Relaxed surfaces of Sb3Te2 (R-3m)

Miller indices refer to the conventional cell with roughly a = 4.3 Å, c = 29.8 Å. A slab's termination, or an adsorbate's site, needn't be the most stable one. Unless it was free, the lattice is the bulk crystal's, which may come from another functional.

A (0001) slab (3 Sb and 2 Te atoms), relaxed in r2SCAN with the first 2 atoms held:
5
Lattice="4.234 0 0 -2.117 3.6667 0 0 0 22.08" pbc="T T F"
Sb 0 0 6.045
Sb 2.117 1.222 7.611
Te 0 2.444 9.998
Sb 0 0 11.877
Te 2.117 1.222 13.64

A (0001) slab with H added as an adsorbate (1 H, 9 Sb and 6 Te atoms), relaxed in r2SCAN with the first 6 atoms held:
16
Lattice="0 7.3334 0 -6.3509 3.6667 0 0 0 22.08" pbc="T T F"
Sb 0 0 6.045
Sb -2.117 3.667 6.045
Sb -4.234 7.333 6.045
Sb -2.117 1.222 7.611
Sb -4.234 4.889 7.611
Sb 0 4.889 7.611
Te -4.216 2.504 10.191
Te -0.019 2.498 10.216
Te -2.048 6.173 10.2
Sb -4.177 7.546 11.853
Sb -2.003 3.747 12.077
Sb -0.025 0.061 12.153
Te -2.106 1.28 13.827
Te -6.315 8.597 13.837
Te -4.25 4.902 14.068
H -4.017 3.346 14.643

A (0001) slab with H added as an adsorbate (1 H, 9 Sb and 6 Te atoms), relaxed in r2SCAN with the first 6 atoms held:
16
Lattice="0 7.3334 0 -6.3509 3.6667 0 0 0 22.08" pbc="T T F"
Sb 0 0 6.045
Sb -2.117 3.667 6.045
Sb -4.234 7.333 6.045
Sb -2.117 1.222 7.611
Sb -4.234 4.889 7.611
Sb 0 4.889 7.611
Te -2.138 5.951 10.22
Te -4.213 9.618 10.22
Te 0 2.371 10.301
Sb 0 7.033 11.925
Sb -2.078 3.447 12.122
Sb -4.273 7.114 12.122
Te 0 4.761 13.855
Te -4.397 4.761 13.958
Te -1.953 8.428 13.958
H 0 1.263 14.188

A (0001) slab (9 Sb and 6 Te atoms), relaxed in r2SCAN with the first 6 atoms held:
15
Lattice="0 7.3334 0 -6.3509 3.6667 0 0 0 22.08" pbc="T T F"
Sb 0 0 6.045
Sb -2.117 3.667 6.045
Sb -4.234 7.333 6.045
Sb -2.117 1.222 7.611
Sb -4.234 4.889 7.611
Sb 0 4.889 7.611
Te -4.237 2.448 10.095
Te -0.004 2.443 10.096
Te -2.117 6.111 10.096
Sb -2.119 3.664 11.963
Sb -4.237 7.332 11.959
Sb -0.003 7.331 11.963
Te -4.235 4.893 13.731
Te -6.35 8.552 13.732
Te -2.123 8.553 13.732
